Relaxed point defects in YNb2O5N (P1)

Each is one defect in a periodic cell, named by the atoms that it adds and removes. Nearby atoms may have rearranged, and its site needn't be the most stable one. Unless it was free, the lattice is the bulk crystal's, which may come from another functional.

N in place of one Y atom (N17Nb32O80Y15, charge +1, atomic moments summing to 0.8 μB), loosely relaxed in r2SCAN:
144
Lattice="-0.1206 -11.3003 0.0096 10.4336 -5.6861 0.0119 0.0152 0.0048 14.8895" pbc="T T T"
Y 7.652 -8.762 0.013
N 9.615 -16.305 0.08
O 9.33 -15.313 0.963
O 8.783 -12.587 1.234
O 3.488 -12.547 1.236
O 6.778 -10.56 1.218
O 9.4 -9.676 1.224
O 4.18 -9.603 1.23
O 0.899 -7.527 1.223
O 1.605 -4.918 1.192
O 6.851 -4.869 1.228
O 4.204 -3.907 1.214
O 6.065 -13.21 1.319
O 6.144 -7.561 1.292
O 8.758 -7.052 1.298
O 3.613 -6.849 1.297
O 1.572 -10.227 1.443
O 1.099 -2.107 1.4
Nb 1.901 -11.813 2.235
Nb 9.97 -13.998 2.419
Nb 9.906 -8.347 2.415
Nb 4.767 -2.633 2.434
Nb 7.439 -11.785 2.507
Nb 4.717 -8.334 2.461
Nb 7.446 -6.182 2.474
Nb 2.223 -6.11 2.495
N 8.319 -13.617 3.448
O 0.386 -0.83 3.445
N 3.017 -8.001 3.498
O 0.443 -6.569 3.505
O 5.752 -12.196 3.575
N 8.331 -7.918 3.625
O 5.69 -6.506 3.551
N 3.157 -4.925 3.715
N 8.334 -10.752 3.806
O 5.657 -9.372 3.809
O 0.428 -9.332 3.785
N 8.335 -5.096 3.791
O 0.525 -3.671 3.784
O 5.742 -3.647 3.784
N 3.27 -1.872 3.779
N 3.052 -11.741 3.859
Nb 7.382 -14.615 4.828
Nb 9.951 -11.148 4.932
Nb 7.414 -8.978 4.868
Nb 2.092 -8.901 4.926
Nb 4.763 -5.465 4.921
Nb 9.96 -5.522 4.901
Nb 2.22 -3.317 4.865
Nb 4.798 -11.309 5.026
O 3.583 -9.795 5.833
O 0.93 -10.367 5.997
O 6.234 -4.751 6.021
O 1.006 -4.702 6.026
O 8.779 -15.336 6.056
O 6.764 -13.356 6.092
O 9.389 -12.423 6.131
O 6.177 -10.432 6.091
O 8.852 -9.718 6.071
O 6.799 -7.723 6.14
O 1.548 -7.617 6.105
O 4.161 -6.757 6.088
O 3.634 -4.043 6.084
O 1.639 -2.011 6.074
O 9.438 -6.759 6.159
O 4.213 -12.449 6.32
Y 10.277 -14.243 7.439
Y 2.365 -11.567 7.424
Y 5.122 -8.584 7.393
Y 10.358 -8.577 7.404
Y 2.467 -5.858 7.448
Y 7.685 -5.926 7.428
Y 5.21 -2.953 7.447
Y 7.653 -11.563 7.456
O 3.386 -7.71 8.588
O 8.644 -7.698 8.644
O 3.469 -2.044 8.649
O 8.586 -13.363 8.653
O 3.904 -10.391 8.73
N 6.012 -6.87 8.739
N 0.754 -6.795 8.69
N 1.368 -4.076 8.75
N 0.823 -1.164 8.708
O 9.089 -16.058 8.787
N 5.988 -12.506 8.759
O 9.125 -10.4 8.787
N 1.296 -9.738 8.767
N 6.542 -9.748 8.805
O 3.978 -4.766 8.797
N 6.638 -4.145 8.816
Nb 7.914 -14.643 9.811
Nb 5.425 -11.172 9.813
Nb 0.204 -11.14 9.815
Nb 2.71 -8.982 9.765
Nb 7.951 -8.973 9.795
Nb 0.258 -5.465 9.786
Nb 5.53 -5.533 9.831
Nb 2.763 -3.326 9.781
O 1.915 -10.814 11.047
O 1.962 -5.153 11.048
O 9.589 -14.984 11.092
O 7.1 -10.811 11.096
O 4.44 -9.284 11.079
O 9.701 -9.283 11.051
O 4.491 -3.672 11.084
O 7.232 -5.221 11.167
O 7.078 -13.636 11.336
O 1.914 -7.924 11.251
O 1.939 -2.33 11.266
O 4.48 -12.162 11.387
O 9.725 -12.126 11.363
O 7.178 -7.932 11.361
O 4.568 -6.505 11.385
O 9.823 -6.473 11.443
Nb 5.336 -13.961 12.332
Nb 0.186 -8.281 12.311
Nb 5.418 -8.309 12.347
Nb 2.738 -11.826 12.442
Nb 8.042 -11.823 12.393
Nb 2.86 -6.146 12.388
Nb 0.216 -2.651 12.382
Nb 8.161 -6.207 12.493
O 0.887 -9.496 13.441
O 9.086 -7.781 13.434
O 9.153 -13.306 13.52
O 3.986 -7.599 13.544
O 1.38 -6.846 13.491
O 1.488 -1.354 13.506
O 3.949 -13.261 13.552
O 6.56 -12.549 13.553
O 8.574 -10.584 13.647
O 5.961 -9.575 13.602
O 6.631 -6.861 13.561
O 3.435 -4.882 13.619
O 0.772 -3.972 13.574
O 6.08 -3.942 13.566
O 3.349 -10.562 13.661
O 8.807 -4.908 13.958
Y 2.433 -8.723 14.839
Y 2.496 -3.086 14.808
Y 7.51 -14.267 14.861
Y 5.075 -11.389 14.874
Y 10.34 -11.432 14.859
Y 5.165 -5.732 14.888

N in place of one Y atom (N17Nb32O80Y15, charge -1, atomic moments summing to 0.9 μB), loosely relaxed in r2SCAN:
144
Lattice="-0.1206 -11.3003 0.0096 10.4336 -5.6861 0.0119 0.0152 0.0048 14.8895" pbc="T T T"
Y 7.612 -14.387 0.034
Y 5.093 -11.402 0.038
Y 5.15 -5.766 0.02
O 9.359 -15.253 1.198
O 1.535 -10.546 1.186
O 6.787 -10.528 1.248
O 4.157 -9.592 1.2
O 9.41 -9.616 1.182
O 1.591 -4.89 1.17
O 6.85 -4.89 1.222
O 4.211 -3.954 1.197
O 0.977 -1.915 1.234
O 6.108 -13.218 1.296
O 3.551 -12.526 1.258
O 8.786 -12.539 1.27
O 0.912 -7.563 1.257
O 6.164 -7.572 1.287
O 3.609 -6.865 1.265
O 8.832 -6.889 1.258
Nb 9.974 -8.354 2.431
Nb 4.764 -2.685 2.439
Nb 9.916 -13.997 2.458
Nb 2.164 -11.795 2.508
Nb 7.413 -11.788 2.539
Nb 4.704 -8.325 2.453
Nb 7.421 -6.161 2.53
Nb 2.2 -6.136 2.507
N 8.268 -13.582 3.539
N 3.032 -7.934 3.461
N 8.324 -7.926 3.52
O 0.43 -6.494 3.511
O 5.683 -6.495 3.545
N 3.108 -2.279 3.479
O 0.524 -0.863 3.493
O 5.67 -12.171 3.572
O 0.454 -9.37 3.739
O 0.531 -3.669 3.715
N 3.082 -10.77 3.805
N 8.326 -10.744 3.823
O 5.684 -9.318 3.818
N 3.069 -5.114 3.824
N 8.355 -5.093 3.796
O 5.763 -3.674 3.774
Nb 7.343 -14.644 4.833
Nb 2.197 -8.992 4.84
Nb 7.439 -8.975 4.86
Nb 9.996 -5.542 4.872
Nb 2.281 -3.348 4.884
Nb 4.711 -11.173 4.95
Nb 9.991 -11.145 4.96
Nb 4.684 -5.546 5.01
O 0.898 -10.433 6.018
O 6.177 -10.422 6.035
O 1.393 -7.792 5.951
O 6.235 -4.814 6.037
O 0.927 -4.597 6.012
O 3.779 -3.933 5.978
O 8.762 -15.405 6.066
O 3.563 -9.741 6.121
O 8.808 -9.73 6.107
O 6.825 -7.723 6.139
O 4.181 -6.905 6.065
O 9.431 -6.807 6.085
O 1.673 -2.013 6.092
O 6.794 -13.401 6.163
O 4.18 -12.416 6.201
O 9.404 -12.403 6.183
Y 10.264 -14.329 7.272
Y 10.393 -8.556 7.325
Y 5.081 -8.547 7.349
Y 2.375 -11.562 7.39
Y 7.67 -11.572 7.427
Y 7.723 -5.923 7.392
Y 5.214 -2.967 7.4
N 1.923 -6.343 7.809
O 8.699 -7.701 8.525
O 8.805 -13.308 8.633
N 1.125 -6.384 8.595
O 3.486 -2.09 8.634
N 6.433 -9.85 8.718
N 0.783 -1.047 8.653
O 9.027 -15.994 8.774
N 1.265 -9.588 8.798
O 3.594 -7.862 8.85
N 6.614 -4.194 8.752
N 6.2 -12.709 8.922
O 3.828 -10.649 8.908
O 9.015 -10.346 8.853
N 6.229 -7.038 8.904
O 3.979 -4.791 8.856
N 1.192 -3.836 8.992
Nb 7.802 -14.485 9.708
Nb 7.692 -8.779 9.651
Nb 5.486 -11.28 9.814
Nb 0.147 -11.046 9.767
Nb 5.537 -5.598 9.808
Nb 2.867 -3.406 9.77
Nb 2.767 -9.112 9.857
Nb 0.047 -4.9 10.142
O 9.531 -14.86 11.049
O 9.421 -9.139 11.042
O 1.853 -10.83 11.087
O 7.07 -10.819 11.101
O 1.975 -5.158 11.094
O 7.129 -5.171 11.104
O 4.528 -3.713 11.142
O 4.473 -9.426 11.177
O 1.884 -7.971 11.291
O 2.05 -2.321 11.328
O 7.087 -13.656 11.393
O 4.504 -12.208 11.391
O 9.753 -12.087 11.366
O 7.077 -7.97 11.369
O 4.562 -6.542 11.386
O 9.795 -6.466 11.361
Nb 0.154 -8.286 12.309
Nb 0.283 -2.605 12.301
Nb 5.354 -14.011 12.406
Nb 2.81 -11.835 12.386
Nb 8.005 -11.819 12.426
Nb 5.394 -8.361 12.407
Nb 2.858 -6.183 12.396
Nb 8.099 -6.174 12.411
O 9.155 -13.256 13.525
O 0.708 -9.572 13.542
O 9.22 -7.622 13.515
O 1.361 -6.884 13.502
O 0.754 -3.917 13.532
O 1.405 -1.244 13.478
O 3.904 -13.289 13.56
O 6.552 -12.546 13.558
O 3.337 -10.579 13.642
O 8.583 -10.553 13.63
O 3.958 -7.649 13.561
O 6.625 -6.902 13.554
O 3.41 -4.918 13.635
O 8.642 -4.893 13.625
O 5.988 -9.606 13.657
O 6.043 -3.952 13.652
Y 10.338 -11.43 14.891
Y 2.408 -8.746 14.891
Y 7.692 -8.713 14.899
Y 10.39 -5.777 14.887
Y 2.479 -3.103 14.882

N in place of one Y atom (N17Nb32O80Y15, charge -3, atomic moments summing to 0.8 μB), loosely relaxed in r2SCAN:
144
Lattice="-0.1206 -11.3003 0.0096 10.4336 -5.6861 0.0119 0.0152 0.0048 14.8895" pbc="T T T"
O 9.353 -15.242 1.197
O 1.55 -10.52 1.188
O 6.791 -10.522 1.222
O 4.175 -9.57 1.181
O 9.405 -9.598 1.175
O 8.843 -6.873 1.243
O 1.595 -4.862 1.187
O 6.87 -4.881 1.202
O 4.24 -3.937 1.201
O 0.987 -1.896 1.235
O 6.119 -13.206 1.279
O 3.569 -12.495 1.251
O 8.798 -12.519 1.274
O 0.927 -7.557 1.268
O 6.179 -7.567 1.265
O 3.629 -6.832 1.266
Nb 4.705 -8.301 2.438
Nb 9.975 -8.335 2.418
Nb 4.769 -2.653 2.431
Nb 9.91 -13.981 2.45
Nb 2.162 -11.782 2.499
Nb 7.412 -11.78 2.528
Nb 7.432 -6.154 2.513
Nb 2.197 -6.127 2.499
N 3.031 -7.929 3.439
N 8.248 -13.58 3.517
O 5.658 -12.144 3.546
N 8.324 -7.914 3.506
O 0.422 -6.478 3.502
O 5.681 -6.474 3.508
N 3.095 -2.273 3.454
O 0.517 -0.84 3.485
O 0.438 -9.347 3.738
O 0.528 -3.644 3.693
N 3.078 -10.751 3.781
N 8.329 -10.738 3.803
O 5.691 -9.304 3.792
N 3.06 -5.11 3.819
N 8.359 -5.091 3.78
O 5.766 -3.659 3.751
Nb 7.336 -14.636 4.836
Nb 2.187 -8.956 4.84
Nb 7.443 -8.979 4.844
Nb 4.696 -11.146 4.934
Nb 9.985 -5.544 4.879
Nb 2.272 -3.333 4.874
Nb 9.983 -11.158 4.972
Nb 4.692 -5.523 4.985
O 1.397 -7.746 5.939
O 3.796 -3.893 5.932
O 0.905 -10.421 5.979
O 6.169 -10.406 6.024
O 4.206 -6.901 6.006
O 6.246 -4.806 6.011
O 0.925 -4.601 5.978
O 8.748 -15.407 6.056
O 6.741 -13.39 6.118
O 4.137 -12.396 6.149
O 9.324 -12.433 6.122
O 3.571 -9.703 6.073
O 8.809 -9.729 6.099
O 6.846 -7.717 6.099
O 9.434 -6.805 6.106
O 1.651 -2.006 6.07
Y 10.275 -14.312 7.266
Y 10.405 -8.582 7.35
Y 7.624 -11.577 7.425
Y 2.369 -11.515 7.408
Y 5.095 -8.529 7.364
Y 7.698 -5.928 7.396
Y 5.168 -2.924 7.421
N 0.544 -6.828 8.517
O 8.582 -13.413 8.596
O 8.653 -7.77 8.602
O 3.428 -2.003 8.621
N 0.797 -1.126 8.648
N 5.946 -12.479 8.721
N 1.28 -9.713 8.725
O 3.608 -7.753 8.744
N 6.059 -6.815 8.687
O 9.031 -16.108 8.803
O 9.057 -10.512 8.85
O 3.821 -10.433 8.818
N 6.497 -9.735 8.765
O 3.998 -4.638 8.798
N 6.606 -4.097 8.779
N 1.26 -3.95 8.911
N 1.285 -7.107 9.49
Nb 7.951 -9.062 9.733
Nb 2.819 -3.343 9.749
Nb 7.892 -14.653 9.774
Nb 0.222 -11.092 9.757
Nb 5.384 -11.14 9.776
Nb 2.649 -8.856 9.81
Nb 5.474 -5.523 9.769
Nb 0.327 -5.356 9.898
O 9.646 -14.959 11.096
O 1.886 -10.793 11.073
O 7.095 -10.83 11.077
O 9.759 -9.398 11.075
O 4.444 -9.292 11.099
O 7.181 -5.202 11.059
O 4.492 -3.652 11.146
O 2.017 -5.097 11.189
O 7.087 -13.651 11.338
O 7.187 -8.028 11.327
O 1.994 -2.296 11.328
O 4.504 -12.151 11.388
O 9.709 -12.174 11.402
O 4.603 -6.503 11.404
O 9.825 -6.541 11.359
O 2.077 -8.067 11.621
Nb 0.187 -8.265 12.345
Nb 5.443 -8.325 12.336
Nb 0.266 -2.637 12.325
Nb 5.365 -13.969 12.375
Nb 2.801 -11.799 12.386
Nb 8.031 -11.813 12.4
Nb 2.898 -6.174 12.448
Nb 8.129 -6.188 12.369
O 6.572 -12.545 13.546
O 9.255 -7.639 13.527
O 6.672 -6.91 13.525
O 1.443 -1.212 13.512
O 3.926 -13.252 13.559
O 9.166 -13.264 13.566
O 3.347 -10.533 13.628
O 8.604 -10.538 13.623
O 5.996 -9.6 13.595
O 0.686 -9.546 13.627
O 4.055 -7.601 13.597
O 1.37 -6.832 13.573
O 8.661 -4.917 13.605
O 0.809 -3.895 13.589
O 6.058 -3.939 13.609
O 3.441 -4.904 13.693
Y 7.63 -14.373 14.894
Y 5.119 -11.382 14.886
Y 10.34 -11.405 14.892
Y 2.432 -8.716 14.86
Y 7.687 -8.721 14.873
Y 5.199 -5.759 14.885
Y 10.41 -5.754 14.881
Y 2.508 -3.074 14.881

N in place of one Y atom (N17Nb32O80Y15, charge -5, atomic moments summing to 0.8 μB), loosely relaxed in r2SCAN:
144
Lattice="-0.1206 -11.3003 0.0096 10.4336 -5.6861 0.0119 0.0152 0.0048 14.8895" pbc="T T T"
Y 10.349 -11.408 0.04
Y 7.67 -8.745 0.017
Y 2.48 -3.084 0.014
Y 0.036 -0.029 0.02
Y 5.041 -11.327 0.059
N 4.089 -9.325 0.689
O 3.503 -12.642 1.139
O 9.325 -15.22 1.167
O 6.812 -10.529 1.238
O 9.461 -9.548 1.195
O 1.63 -4.865 1.222
O 6.849 -4.899 1.199
O 4.261 -3.955 1.177
O 6.115 -13.201 1.273
O 8.766 -12.53 1.253
O 6.24 -7.612 1.333
O 0.876 -7.411 1.304
O 8.892 -6.84 1.259
O 1.051 -1.841 1.313
O 1.397 -10.488 1.429
O 3.809 -6.698 1.436
Nb 4.588 -8.484 2.258
Nb 9.96 -13.965 2.382
Nb 4.803 -2.665 2.389
Nb 2.278 -11.679 2.504
O 4.086 -10.606 2.509
Nb 9.986 -8.261 2.456
Nb 2.261 -6.203 2.471
Nb 7.43 -6.172 2.511
Nb 7.402 -11.792 2.568
N 2.922 -8.038 3.424
N 8.292 -13.564 3.5
N 8.319 -7.919 3.499
N 3.187 -2.23 3.497
O 0.474 -0.818 3.527
O 5.755 -12.238 3.624
O 0.473 -6.469 3.609
O 5.739 -6.456 3.599
N 8.331 -10.713 3.815
O 0.313 -9.284 3.848
O 5.694 -9.285 3.832
N 3.059 -5.098 3.843
N 8.324 -5.098 3.821
O 5.736 -3.682 3.766
O 0.507 -3.625 3.788
N 2.6 -10.921 4.366
Nb 4.582 -11.008 4.724
Nb 7.361 -14.592 4.813
Nb 7.388 -8.963 4.846
Nb 2.273 -3.291 4.794
Nb 9.958 -11.138 4.937
Nb 2.109 -8.962 4.868
Nb 4.735 -5.474 4.906
Nb 9.993 -5.477 4.897
O 6.145 -10.345 6.011
O 0.973 -4.688 6.049
O 6.195 -4.706 6.04
O 8.7 -15.33 6.09
O 6.805 -13.339 6.113
O 4.26 -12.308 6.086
O 8.811 -9.679 6.101
O 3.612 -9.562 6.077
O 6.836 -7.653 6.099
O 4.173 -6.732 6.137
O 9.427 -6.75 6.133
O 3.654 -3.979 6.055
O 1.635 -2.016 6.054
O 9.36 -12.381 6.168
O 0.757 -10.29 6.166
O 1.524 -7.652 6.152
Y 2.419 -11.513 7.224
Y 5.151 -8.542 7.342
Y 10.379 -8.537 7.337
Y 5.208 -2.846 7.31
Y 10.266 -14.2 7.38
Y 7.583 -11.507 7.359
Y 2.407 -5.914 7.388
Y 7.684 -5.868 7.368
O 8.549 -13.351 8.635
O 3.409 -7.709 8.613
O 8.66 -7.72 8.63
O 3.442 -2.077 8.552
N 0.861 -1.113 8.618
N 5.954 -12.456 8.687
N 0.763 -6.807 8.729
N 6.043 -6.815 8.676
O 9.039 -16.088 8.798
O 9.085 -10.463 8.829
O 3.843 -10.448 8.771
N 1.253 -9.664 8.789
N 6.512 -9.721 8.782
O 3.901 -4.81 8.766
N 1.302 -4.054 8.765
N 6.568 -4.059 8.788
Nb 2.761 -3.361 9.712
Nb 7.897 -14.646 9.777
Nb 5.419 -11.161 9.791
Nb 0.219 -11.134 9.759
Nb 2.707 -8.992 9.757
Nb 7.945 -9.003 9.762
Nb 0.251 -5.499 9.828
Nb 5.49 -5.522 9.78
O 1.909 -10.848 10.993
O 1.981 -5.194 11.029
O 4.497 -3.686 11.042
O 9.622 -14.946 11.073
O 7.104 -10.847 11.076
O 4.453 -9.314 11.059
O 9.663 -9.323 11.096
O 7.183 -5.201 11.068
O 7.07 -13.657 11.32
O 4.49 -12.241 11.291
O 9.663 -12.164 11.338
O 1.928 -8.023 11.331
O 7.137 -7.994 11.303
O 4.537 -6.515 11.294
O 1.92 -2.38 11.26
O 9.815 -6.525 11.355
Nb 5.332 -14.005 12.331
Nb 2.791 -11.872 12.346
Nb 0.227 -2.665 12.343
Nb 8.022 -11.848 12.411
Nb 0.206 -8.361 12.407
Nb 5.389 -8.324 12.358
Nb 2.83 -6.219 12.438
Nb 8.123 -6.19 12.391
O 3.502 -10.66 13.435
O 1.207 -6.747 13.366
O 3.853 -13.382 13.454
O 9.111 -13.339 13.522
O 6.502 -12.552 13.517
O 0.684 -9.712 13.493
O 9.212 -7.659 13.522
O 4.05 -7.515 13.51
O 6.656 -6.917 13.525
O 1.423 -1.249 13.502
O 8.605 -10.598 13.647
O 6.051 -9.59 13.556
O 3.385 -4.915 13.634
O 8.645 -4.937 13.637
O 6.043 -3.967 13.576
O 0.787 -3.915 13.601
Y 5.182 -5.78 14.849
Y 7.6 -14.381 14.882

N in place of one Nb atom (N17Nb31O80Y16, charge +2), loosely relaxed in r2SCAN:
144
Lattice="-0.1206 -11.3003 0.0096 10.4336 -5.6861 0.0119 0.0152 0.0048 14.8895" pbc="T T T"
Y 7.581 -14.4 0.034
O 4.239 -9.607 1.06
O 6.287 -7.55 1.141
O 9.367 -15.188 1.23
O 3.551 -12.582 1.211
O 1.548 -10.518 1.238
O 9.415 -9.561 1.183
O 6.834 -4.895 1.205
O 1.569 -4.784 1.17
O 4.181 -3.981 1.21
O 6.757 -10.505 1.255
O 8.939 -6.806 1.305
O 1.034 -1.874 1.269
O 6.109 -13.183 1.445
O 8.829 -12.431 1.35
O 0.985 -7.531 1.357
O 3.604 -7.008 1.578
Nb 5.015 -8.435 2.264
Nb 2.062 -11.949 2.392
Nb 2.127 -6.004 2.428
Nb 4.752 -2.72 2.44
Nb 9.918 -13.962 2.51
Nb 9.874 -8.324 2.517
Nb 7.491 -6.153 2.516
Nb 7.44 -11.729 2.564
N 2.927 -10.292 3.388
N 3.238 -9.116 3.488
N 8.292 -7.891 3.501
O 5.67 -6.547 3.462
N 3.146 -2.148 3.537
O 0.513 -0.853 3.54
N 8.254 -13.523 3.557
O 5.894 -9.288 3.645
O 0.561 -6.498 3.607
O 5.609 -12.241 3.836
N 8.391 -10.702 3.812
N 3.149 -5.118 3.773
N 8.321 -5.045 3.807
O 0.566 -3.657 3.769
O 5.751 -3.713 3.78
O 0.373 -9.286 3.874
N 4.851 -11.607 4.752
Nb 7.352 -14.592 4.864
Nb 4.785 -5.541 4.9
Nb 9.922 -5.507 4.877
Nb 2.276 -3.319 4.856
Nb 9.978 -11.148 4.99
Nb 7.393 -9.038 5.015
Nb 2.051 -9.052 5.236
O 4.398 -12.357 5.62
O 4.079 -6.871 5.985
O 6.22 -4.771 6.037
O 1.059 -4.72 6.026
O 3.696 -4.063 6.042
O 8.783 -15.341 6.07
O 0.914 -10.458 6.054
O 6.337 -10.227 6.109
O 8.983 -9.623 6.054
O 6.799 -7.59 6.06
O 9.448 -6.75 6.145
O 1.745 -2.03 6.11
O 6.798 -13.382 6.19
O 9.343 -12.363 6.21
O 1.411 -7.615 6.191
O 3.418 -9.714 6.271
Y 5.149 -8.592 7.339
Y 2.439 -11.534 7.443
Y 7.571 -11.533 7.447
Y 2.443 -5.902 7.448
Y 7.692 -5.906 7.424
Y 5.245 -2.985 7.385
Y -0.008 -2.848 7.398
Y 10.179 -14.195 7.525
O 3.475 -2.087 8.489
O 3.412 -7.708 8.601
O 8.657 -7.706 8.625
O 8.517 -13.338 8.743
N 5.873 -12.465 8.693
N 6.006 -6.852 8.699
N 0.896 -1.171 8.735
O 9.07 -16.047 8.804
O 9.106 -10.43 8.813
N 1.275 -9.723 8.763
N 6.503 -9.728 8.828
N 0.783 -6.835 8.787
O 3.931 -4.766 8.791
N 1.347 -4.095 8.783
N 6.587 -4.122 8.795
O 3.824 -10.428 8.872
Nb 2.762 -3.297 9.722
Nb 7.859 -14.683 9.837
Nb 5.418 -11.154 9.826
Nb 0.203 -11.14 9.802
Nb 7.944 -8.98 9.775
Nb 2.675 -8.943 9.768
Nb 5.48 -5.55 9.805
Nb 0.228 -5.488 9.826
O 9.59 -14.982 11.135
O 7.121 -10.864 11.087
O 1.85 -10.792 11.08
O 4.382 -9.281 11.117
O 9.651 -9.313 11.098
O 1.914 -5.152 11.095
O 7.163 -5.185 11.075
O 4.455 -3.647 11.075
O 7.122 -8.002 11.33
O 1.957 -2.316 11.291
O 7.054 -13.651 11.358
O 4.488 -12.166 11.389
O 9.729 -12.182 11.42
O 1.877 -7.97 11.352
O 4.517 -6.512 11.383
O 9.786 -6.518 11.361
Nb 0.231 -2.639 12.307
Nb 5.325 -14.004 12.357
Nb 8.016 -11.862 12.407
Nb 2.793 -11.789 12.388
Nb 0.151 -8.312 12.37
Nb 5.398 -8.325 12.364
Nb 2.831 -6.156 12.406
Nb 8.099 -6.161 12.411
O 3.918 -13.258 13.536
O 9.245 -7.594 13.54
O 6.62 -6.881 13.5
O 1.447 -1.227 13.508
O 9.172 -13.28 13.601
O 6.574 -12.6 13.584
O 8.583 -10.574 13.624
O 3.347 -10.537 13.621
O 0.742 -9.574 13.617
O 5.992 -9.61 13.576
O 4.002 -7.576 13.616
O 1.38 -6.89 13.564
O 3.395 -4.891 13.645
O 8.645 -4.884 13.637
O 6.014 -3.963 13.613
O 0.773 -3.911 13.565
Y 10.31 -11.395 14.841
Y 7.753 -8.768 14.793
Y 2.499 -3.039 14.799
Y 5.113 -11.419 14.864
Y 2.438 -8.725 14.884
Y 5.163 -5.741 14.871
Y 10.411 -5.735 14.854

N in place of one Nb atom (N17Nb31O80Y16, charge +4), loosely relaxed in r2SCAN:
144
Lattice="-0.1206 -11.3003 0.0096 10.4336 -5.6861 0.0119 0.0152 0.0048 14.8895" pbc="T T T"
O 4.228 -9.586 1.109
O 6.372 -7.54 1.088
O 9.383 -15.192 1.236
O 3.566 -12.616 1.184
O 9.361 -9.603 1.194
O 6.857 -4.89 1.179
O 1.582 -4.814 1.151
O 4.202 -4.013 1.168
O 0.986 -2.042 1.192
O 1.577 -10.619 1.26
O 6.718 -10.473 1.319
O 8.841 -12.451 1.354
O 0.979 -7.531 1.368
O 9.025 -6.777 1.377
O 6.116 -13.186 1.473
O 3.585 -7.098 1.718
Nb 1.963 -12.208 2.219
Nb 5.112 -8.346 2.193
Nb 4.764 -2.783 2.431
Nb 9.929 -13.972 2.508
Nb 7.453 -11.748 2.549
Nb 9.775 -8.385 2.542
Nb 7.534 -6.101 2.507
Nb 2.104 -5.994 2.462
N 3.255 -10.586 3.333
O 5.693 -6.495 3.409
N 8.177 -7.916 3.461
N 3.134 -2.206 3.489
N 8.305 -13.521 3.582
N 3.24 -9.496 3.611
O 0.554 -0.853 3.555
O 5.713 -9.188 3.728
O 0.581 -6.507 3.662
N 3.173 -5.089 3.75
N 8.357 -10.685 3.814
O 0.541 -9.306 3.847
N 8.387 -5.025 3.808
O 0.535 -3.659 3.772
O 5.79 -3.726 3.763
O 5.639 -12.292 3.886
N 4.861 -11.678 4.765
Nb 7.366 -14.575 4.891
Nb 4.792 -5.543 4.882
Nb 9.951 -5.491 4.874
Nb 2.264 -3.319 4.874
Nb 9.941 -11.122 5.003
Nb 7.338 -9.043 5.029
Nb 1.913 -8.955 5.352
O 4.396 -12.412 5.646
O 4.041 -6.881 5.929
O 6.224 -4.762 6.018
O 1.043 -4.688 6.027
O 3.683 -4.072 6.044
O 8.8 -15.317 6.069
O 6.288 -10.234 6.1
O 8.947 -9.603 6.058
O 6.785 -7.581 6.063
O 9.453 -6.741 6.112
O 1.748 -1.986 6.083
O 6.813 -13.373 6.209
O 9.337 -12.339 6.231
O 0.868 -10.342 6.152
O 3.375 -9.687 6.204
O 1.378 -7.526 6.287
Y 5.12 -8.579 7.345
Y 7.691 -5.896 7.422
Y 5.235 -2.971 7.39
Y -0.016 -2.833 7.4
Y 2.455 -11.522 7.47
Y 7.555 -11.509 7.466
Y 2.454 -5.834 7.482
Y 10.115 -14.161 7.623
O 3.467 -2.062 8.493
O 3.403 -7.664 8.59
O 8.656 -7.678 8.613
N 5.844 -12.441 8.692
N 6.001 -6.842 8.691
N 0.891 -1.144 8.72
O 9.069 -16.012 8.806
O 8.476 -13.298 8.799
O 3.838 -10.365 8.832
O 9.109 -10.398 8.804
N 1.272 -9.696 8.777
N 6.503 -9.711 8.816
N 0.787 -6.816 8.82
O 3.94 -4.729 8.792
N 1.349 -4.071 8.79
N 6.584 -4.116 8.788
Nb 2.764 -3.272 9.731
Nb 0.205 -11.122 9.803
Nb 5.407 -11.127 9.824
Nb 7.939 -8.955 9.761
Nb 2.676 -8.905 9.761
Nb 0.216 -5.46 9.837
Nb 5.475 -5.544 9.8
Nb 7.835 -14.686 9.857
O 9.587 -14.978 11.141
O 7.119 -10.851 11.078
O 1.846 -10.781 11.085
O 4.367 -9.276 11.114
O 9.639 -9.294 11.096
O 7.151 -5.168 11.069
O 1.914 -5.139 11.096
O 4.453 -3.634 11.075
O 7.118 -7.994 11.327
O 1.956 -2.301 11.297
O 7.053 -13.63 11.369
O 9.738 -12.175 11.43
O 4.482 -12.148 11.386
O 1.883 -7.958 11.36
O 4.511 -6.525 11.375
O 9.783 -6.513 11.356
Nb 5.32 -13.982 12.348
Nb 0.233 -2.632 12.298
Nb 8.01 -11.863 12.382
Nb 2.793 -11.77 12.391
Nb 0.151 -8.313 12.376
Nb 5.39 -8.326 12.361
Nb 2.82 -6.179 12.375
Nb 8.096 -6.156 12.386
O 3.928 -13.244 13.532
O 6.634 -6.89 13.483
O 0.763 -3.933 13.538
O 1.46 -1.235 13.513
O 9.182 -13.28 13.604
O 6.582 -12.588 13.595
O 8.592 -10.589 13.616
O 3.352 -10.528 13.639
O 0.749 -9.575 13.629
O 5.993 -9.62 13.571
O 4.021 -7.575 13.639
O 9.264 -7.569 13.553
O 1.397 -6.904 13.572
O 3.419 -4.906 13.606
O 8.636 -4.876 13.62
O 6.027 -3.949 13.597
Y 7.776 -8.805 14.717
Y 2.531 -3.131 14.699
Y 10.321 -11.418 14.82
Y 5.2 -5.708 14.794
Y 10.388 -5.728 14.791
Y 7.603 -14.377 14.904
Y 5.12 -11.4 14.859
Y 2.445 -8.741 14.893
